Relaxed point defects in LaBiO3 (R3c)

Each is one defect in a periodic cell, named by the atoms that it adds and removes. Nearby atoms may have rearranged, and its site needn't be the most stable one. Unless it was free, the lattice is the bulk crystal's, which may come from another functional.

One interstitial Mg atom (Bi12La12MgO36, charge +2), relaxed in r2SCAN:
61
Lattice="-3.1715 1.8311 -9.8322 -6.343 -7.3243 -4.9161 -9.5145 5.4932 0" pbc="T T T"
Bi -12.627 -3.598 -14.058
O -10.187 -4.004 -12.954
O -13.436 -1.619 -12.953
O -17.177 -0.079 -12.899
La -9.387 -1.856 -12.381
Bi -9.359 -5.456 -11.481
Bi -12.564 -0.169 -11.456
O -8.094 -3.089 -10.715
O -11.147 -1.985 -10.474
O -14.807 -0.809 -10.513
O -14.639 3.559 -10.479
O -12.088 5.088 -10.536
O -11.906 2.206 -10.437
O -8.606 -0.35 -10.321
La -15.587 1.3 -10.138
Mg -7.069 -1.56 -10.017
La -9.553 1.845 -9.823
Bi -12.855 3.627 -9.048
Bi -9.728 -1.732 -8.879
O -7.294 -4.925 -8.251
O -14.19 1.679 -8.162
O -7.046 -1.873 -8.094
O -10.496 0.168 -8.107
O -10.468 3.217 -7.988
O -11.153 -3.549 -7.935
O -13.687 -2.281 -7.9
O -3.998 0.476 -7.917
O -7.93 1.875 -7.945
La -9.527 -5.28 -7.552
La -9.47 5.342 -7.48
La -12.801 -0.089 -7.394
La -6.309 0.251 -7.253
Bi -6.399 -3.522 -6.772
Bi -9.605 1.809 -6.478
O -8.739 -3.906 -5.666
O -11.954 1.459 -5.66
O -11.142 5.411 -5.705
O -5.515 -1.371 -5.605
O -11.853 -1.433 -5.47
O -14.411 0 -5.532
O -8.036 0.077 -5.354
O -5.503 1.552 -5.393
O -8.789 3.742 -5.446
La -12.745 3.664 -5.243
La -15.806 -1.812 -4.96
La -9.537 -1.775 -4.912
La -6.43 3.63 -4.889
Bi -12.735 0.046 -4.097
Bi -9.626 5.271 -4.081
Bi -6.295 -0.023 -4.001
O -3.714 -0.107 -3.428
O -4.122 -2.949 -3.286
O -10.944 3.502 -3.313
O -7.775 -1.912 -3.1
O -10.411 -0.5 -2.964
O -7.226 2.13 -2.995
La -9.523 1.688 -2.522
Bi -3.013 -1.462 -1.972
Bi -6.463 3.615 -1.554
O -2.114 0.499 -0.924
O -4.84 1.731 -0.671

One interstitial Mg atom (Bi12La12MgO36), loosely relaxed in r2SCAN:
61
Lattice="-3.1715 1.8311 -9.8322 -6.343 -7.3243 -4.9161 -9.5145 5.4932 0" pbc="T T T"
Bi -12.714 -3.608 -14.085
O -17.494 -0.364 -12.954
O -10.339 -4.057 -12.945
O -13.534 -1.497 -12.752
La -9.524 -1.893 -12.357
Bi -12.613 0.008 -11.422
O -11.466 2.289 -10.699
O -14.604 3.507 -10.7
O -11.166 -1.853 -10.461
O -8.622 -0.515 -10.493
O -8.76 -3.462 -10.438
O -14.911 -0.414 -10.273
La -9.307 1.673 -10.059
La -15.965 1.659 -9.999
Bi -11.485 3.973 -9.227
Bi -9.579 -2.007 -9.017
Mg -14.21 3.805 -8.762
O -10.938 -3.748 -8.206
O -6.73 -1.983 -8.232
O -4.418 0.296 -8.188
O -13.355 -2.106 -8.102
O -10.487 0.598 -8.079
O -7.202 -4.91 -8.003
O -14.116 1.939 -7.983
O -8.102 2.114 -7.979
La -12.726 0.069 -7.468
La -6.677 0.249 -7.394
La -9.482 5.471 -7.101
O -10.929 3.499 -6.978
Bi -3.359 1.675 -6.653
Bi -6.297 -3.494 -6.589
Bi -9.73 1.809 -6.41
O -5.378 -1.332 -5.668
O -8.801 -3.926 -5.64
O -11.844 -1.422 -5.587
O -8.095 -0.189 -5.582
O -14.448 0.016 -5.569
O -5.683 1.51 -5.624
O -11.911 1.382 -5.468
O -8.731 4.041 -5.281
O -11.194 5.793 -5.202
La -12.587 3.724 -5.088
La -6.404 3.691 -5.023
La -9.595 -1.85 -4.894
Bi -12.762 -0.051 -4.117
Bi -6.279 -0.046 -4.126
Bi -9.496 5.464 -3.826
O -4.099 -3.311 -3.177
O -4.084 -0.365 -3.172
O -7.202 2.248 -3.209
O -11.02 3.561 -3.227
O -7.798 -1.943 -3.08
O -10.356 -0.41 -3.053
La -3.139 1.766 -2.675
La -9.526 1.794 -2.564
Bi -3.162 -1.99 -1.722
Bi -6.364 3.659 -1.721
O -8.696 3.619 -1.158
O -2.253 0.476 -0.775
O -4.796 1.694 -0.83
La -0.071 0.04 -0.124

One interstitial Mg atom (Bi12La12MgO36, charge -2), loosely relaxed in r2SCAN:
61
Lattice="-3.1715 1.8311 -9.8322 -6.343 -7.3243 -4.9161 -9.5145 5.4932 0" pbc="T T T"
La -9.599 -5.364 -14.702
Bi -12.813 -3.543 -14.074
O -13.786 -1.618 -13.177
O -10.452 -4.008 -12.806
O -17.295 0.267 -12.548
La -9.493 -1.898 -12.312
La -15.864 -1.745 -12.039
Bi -12.549 -0.079 -11.565
O -11.397 1.659 -11.108
O -14.566 3.451 -10.645
O -8.681 -0.383 -10.455
O -8.754 -3.383 -10.395
O -11.15 -1.798 -10.412
O -14.962 -0.441 -10.228
La -15.977 1.623 -10.049
La -9.507 1.779 -9.785
Bi -11.464 4.413 -9.31
Bi -9.556 -1.909 -8.968
Mg -14.154 3.792 -8.737
O -10.91 -3.73 -8.249
O -13.448 -2.062 -8.216
O -6.709 -1.995 -8.231
O -7.209 -4.93 -8.058
O -4.383 0.323 -8.036
O -10.391 0.389 -7.915
O -14.079 1.972 -7.92
O -7.905 2.009 -7.835
O -10.384 3.32 -7.619
La -12.722 0.077 -7.476
La -6.577 0.186 -7.274
Bi -6.332 -3.538 -6.595
Bi -3.263 1.806 -6.457
Bi -9.618 1.823 -6.331
O -8.887 -3.961 -5.775
O -11.961 -1.352 -5.641
O -11.921 1.513 -5.606
O -5.482 -1.422 -5.518
O -8.104 -0.164 -5.459
O -14.487 0.086 -5.527
O -5.647 1.42 -5.409
O -8.714 3.994 -5.355
O -11.287 5.624 -5.369
La -12.675 3.733 -5.064
La -9.702 -1.878 -5.046
La -6.336 3.656 -4.981
Bi -12.704 0.08 -4.113
Bi -6.386 -0.098 -3.985
Bi -9.393 5.332 -3.79
O -7.928 -2.264 -3.32
O -11.048 3.428 -3.258
O -10.398 -0.453 -3.165
O -4.005 -0.399 -3.17
O -7.255 2.227 -3.188
O -4.106 -3.275 -3.147
La -3.144 1.777 -2.656
La -9.493 1.698 -2.335
Bi -3.127 -1.906 -1.717
Bi -6.472 3.629 -1.663
O -8.821 3.97 -1.44
O -2.175 0.455 -0.824
O -4.865 1.632 -0.812

One interstitial Mg atom (Bi12La12MgO36, charge -1, atomic moments summing to 0.8 μB), loosely relaxed in r2SCAN:
61
Lattice="-3.1715 1.8311 -9.8322 -6.343 -7.3243 -4.9161 -9.5145 5.4932 0" pbc="T T T"
Bi -12.769 -3.564 -14.093
O -13.666 -1.557 -12.986
O -10.413 -4.051 -12.854
O -17.421 -0.029 -12.723
La -9.495 -1.933 -12.358
La -15.823 -1.741 -11.99
Bi -12.521 0.046 -11.529
O -11.378 1.917 -11.103
O -14.556 3.488 -10.664
O -11.149 -1.833 -10.462
O -8.611 -0.549 -10.495
O -8.776 -3.485 -10.396
O -14.92 -0.397 -10.195
La -9.325 1.646 -10.068
La -15.956 1.666 -9.979
La -12.75 -3.624 -9.947
La -3.235 1.828 -9.837
Bi -11.376 4.004 -9.111
Bi -9.599 -2.018 -8.999
Mg -14.142 3.808 -8.736
O -10.923 -3.767 -8.241
O -6.741 -1.985 -8.216
O -13.339 -2.108 -8.116
O -4.398 0.294 -8.133
O -10.508 0.642 -8.076
O -7.191 -4.907 -8
O -8.086 2.111 -7.958
O -14.134 1.956 -7.947
La -12.751 0.088 -7.487
La -6.647 0.25 -7.389
O -10.881 3.586 -6.921
Bi -6.33 -3.5 -6.566
Bi -3.34 1.763 -6.522
Bi -9.728 1.837 -6.407
O -8.849 -3.947 -5.734
O -11.887 -1.388 -5.655
O -5.399 -1.34 -5.634
O -8.108 -0.192 -5.585
O -5.72 1.494 -5.581
O -14.488 0.016 -5.536
O -11.944 1.429 -5.535
O -8.719 4.086 -5.288
La -12.603 3.75 -5.078
O -11.247 5.827 -5.097
La -9.655 -1.879 -4.991
Bi -6.345 -0.064 -4.111
Bi -12.744 -0.003 -4.129
Bi -9.487 5.46 -3.787
O -4.072 -3.336 -3.161
O -7.833 -2.126 -3.241
O -10.361 -0.421 -3.153
O -7.214 2.269 -3.229
O -11.024 3.52 -3.236
O -4.103 -0.414 -3.133
La -3.119 1.727 -2.679
La -9.495 1.762 -2.5
Bi -3.137 -1.987 -1.713
Bi -6.39 3.664 -1.721
O -8.675 3.646 -1.189
O -4.797 1.647 -0.858
O -2.18 0.464 -0.795

One interstitial Mg atom (Bi12La12MgO36, charge +1, atomic moments summing to 0.8 μB), loosely relaxed in r2SCAN:
61
Lattice="-3.1715 1.8311 -9.8322 -6.343 -7.3243 -4.9161 -9.5145 5.4932 0" pbc="T T T"
O -17.408 -0.174 -12.971
O -10.401 -4.091 -12.941
O -13.477 -1.471 -12.755
La -9.559 -1.896 -12.371
La -15.764 -1.832 -12.197
Bi -6.35 -0.166 -11.524
Bi -12.627 0.011 -11.42
O -14.604 3.465 -10.686
O -11.429 2.489 -10.644
O -8.775 -3.477 -10.505
O -11.198 -1.854 -10.454
O -8.672 -0.495 -10.525
O -14.988 -0.468 -10.372
La -16.005 1.596 -10.066
La -9.326 1.699 -9.868
Bi -11.748 4.097 -9.233
Bi -6.366 3.673 -9.078
Bi -9.563 -1.924 -9.033
Mg -4.871 -1.795 -8.753
O -6.809 -2.047 -8.203
O -7.305 -5.012 -8.075
O -11.022 -3.69 -8.095
O -13.466 -2.114 -8.122
O -4.28 0.108 -8.125
O -10.382 0.326 -8.031
O -14.173 1.85 -8.047
O -7.859 1.845 -7.938
O -10.182 3.254 -7.879
La -12.71 0.041 -7.51
La -6.524 0.144 -7.206
Bi -6.375 -3.64 -6.626
Bi -3.243 1.717 -6.611
Bi -9.609 1.737 -6.46
O -8.766 -3.965 -5.586
O -11.842 -1.429 -5.603
O -14.444 0.003 -5.622
O -11.936 1.476 -5.605
O -5.559 -1.459 -5.476
O -5.526 1.458 -5.465
O -11.213 5.49 -5.508
O -8.128 -0.053 -5.429
O -8.729 3.962 -5.435
La -6.442 -7.233 -5.041
La -3.246 -1.805 -5.006
La -6.382 3.646 -5.022
La -9.575 -1.847 -4.908
Bi -12.743 -0.013 -4.176
Bi -6.332 -0.023 -3.955
Bi -9.557 5.359 -3.99
O -11.086 3.515 -3.257
O -4.131 -3.312 -3.153
O -7.264 2.275 -3.227
O -7.821 -1.907 -3.056
O -10.389 -0.434 -3.058
O -4.056 -0.367 -3.138
La -9.578 1.776 -2.631
La -3.245 1.804 -2.566
Bi -6.425 3.701 -1.759
O -8.887 3.619 -1.184
O -2.311 0.457 -0.712
O -4.875 1.749 -0.684
